Relaxed surfaces of La4NiS4Sr (Cmcm)

Miller indices refer to the conventional cell with roughly a = 4.1 Å, b = 59.2 Å, c = 4.2 Å. A slab's termination, or an adsorbate's site, needn't be the most stable one. Unless it was free, the lattice is the bulk crystal's, which may come from another functional.

A (010) slab (8 La, 2 Ni, 8 S and 2 Sr atoms), relaxed in RPBE:
20
Lattice="4.1685 0 0 0 4.2192 0 0 0 42.6338" pbc="T T F"
Sr 0 1.055 7.892
S 2.084 3.164 7.854
S 0 1.055 10.837
La 2.084 3.164 10.942
La 0 1.055 13.851
S 2.084 3.164 13.878
S 0 1.055 16.804
La 2.084 3.164 16.8
La 0 1.055 19.765
Ni 2.084 3.164 20.583
Ni 2.084 1.055 22.051
La 0 3.164 22.868
La 2.084 1.055 25.834
S 0 3.164 25.83
S 2.084 1.055 28.756
La 0 3.164 28.782
La 2.084 1.055 31.692
S 0 3.164 31.797
Sr 0 3.164 34.741
S 2.084 1.055 34.78

A (010) slab with O added as an adsorbate (16 La, 4 Ni, 1 O, 16 S and 4 Sr atoms), relaxed in RPBE with the first 32 atoms held:
41
Lattice="4.1685 4.2192 0 -4.1685 4.2192 0 0 0 42.6338" pbc="T T F"
Sr 0 1.055 6.642
S -2.084 3.164 6.604
S 2.084 3.164 6.604
Sr 0 5.274 6.642
S 0 1.055 9.587
S 0 5.274 9.587
La -2.084 3.164 9.692
La 2.084 3.164 9.692
La 0 1.055 12.601
S -2.084 3.164 12.628
S 2.084 3.164 12.628
La 0 5.274 12.601
La -2.084 3.164 15.55
La 2.084 3.164 15.55
S 0 1.055 15.554
S 0 5.274 15.554
La 0 1.055 18.515
La 0 5.274 18.515
Ni -2.084 3.164 19.333
Ni 2.084 3.164 19.333
Ni -2.084 5.274 20.801
Ni 2.084 5.274 20.801
La 0 3.164 21.618
La 0 7.384 21.618
S 0 3.164 24.58
La -2.084 5.274 24.584
La 2.084 5.274 24.584
S 0 7.384 24.58
La 0 3.164 27.532
S -2.084 5.274 27.506
S 2.084 5.274 27.506
La 0 7.384 27.532
S -0.019 3.163 30.471
S 0.017 7.382 30.471
La -2.085 5.289 30.836
La 2.083 5.256 30.836
S 2.082 5.125 33.471
S -2.085 5.422 33.471
Sr -0.288 3.163 34.624
Sr 0.28 7.383 34.62
O -2.09 3.163 35.869

A (010) slab with O added as an adsorbate (16 La, 4 Ni, 1 O, 16 S and 4 Sr atoms), relaxed in RPBE with the first 32 atoms held:
41
Lattice="4.1685 4.2192 0 -4.1685 4.2192 0 0 0 42.6338" pbc="T T F"
Sr 0 1.055 6.642
S -2.084 3.164 6.604
S 2.084 3.164 6.604
Sr 0 5.274 6.642
S 0 1.055 9.587
S 0 5.274 9.587
La -2.084 3.164 9.692
La 2.084 3.164 9.692
La 0 1.055 12.601
S -2.084 3.164 12.628
S 2.084 3.164 12.628
La 0 5.274 12.601
La -2.084 3.164 15.55
La 2.084 3.164 15.55
S 0 1.055 15.554
S 0 5.274 15.554
La 0 1.055 18.515
La 0 5.274 18.515
Ni -2.084 3.164 19.333
Ni 2.084 3.164 19.333
Ni -2.084 5.274 20.801
Ni 2.084 5.274 20.801
La 0 3.164 21.618
La 0 7.384 21.618
S 0 3.164 24.58
La -2.084 5.274 24.584
La 2.084 5.274 24.584
S 0 7.384 24.58
La 0 3.164 27.532
S -2.084 5.274 27.506
S 2.084 5.274 27.506
La 0 7.384 27.532
La 2.084 5.288 30.436
La -2.084 5.301 30.473
S -0.013 3.176 30.555
S 0.013 7.395 30.555
S 2.084 5.003 33.415
S -2.084 5.281 33.409
Sr -0.131 3.025 33.619
Sr 0.131 7.244 33.619
O 2.084 6.211 34.659

A (010) slab (16 La, 4 Ni, 16 S and 4 Sr atoms), relaxed in RPBE with the first 32 atoms held:
40
Lattice="4.1685 4.2192 0 -4.1685 4.2192 0 0 0 42.6338" pbc="T T F"
Sr 0 1.055 6.642
S -2.084 3.164 6.604
S 2.084 3.164 6.604
Sr 0 5.274 6.642
S 0 1.055 9.587
S 0 5.274 9.587
La -2.084 3.164 9.692
La 2.084 3.164 9.692
La 0 1.055 12.601
S -2.084 3.164 12.628
S 2.084 3.164 12.628
La 0 5.274 12.601
La -2.084 3.164 15.55
La 2.084 3.164 15.55
S 0 1.055 15.554
S 0 5.274 15.554
La 0 1.055 18.515
La 0 5.274 18.515
Ni -2.084 3.164 19.333
Ni 2.084 3.164 19.333
Ni -2.084 5.274 20.801
Ni 2.084 5.274 20.801
La 0 3.164 21.618
La 0 7.384 21.618
S 0 3.164 24.58
La -2.084 5.274 24.584
La 2.084 5.274 24.584
S 0 7.384 24.58
La 0 3.164 27.532
S -2.084 5.274 27.506
S 2.084 5.274 27.506
La 0 7.384 27.532
La -2.084 5.274 30.449
La 2.084 5.274 30.449
S 0 3.164 30.547
S 0 7.384 30.547
Sr -0.001 3.164 33.498
S -2.085 5.274 33.529
S 2.083 5.274 33.529
Sr -0.001 7.383 33.498
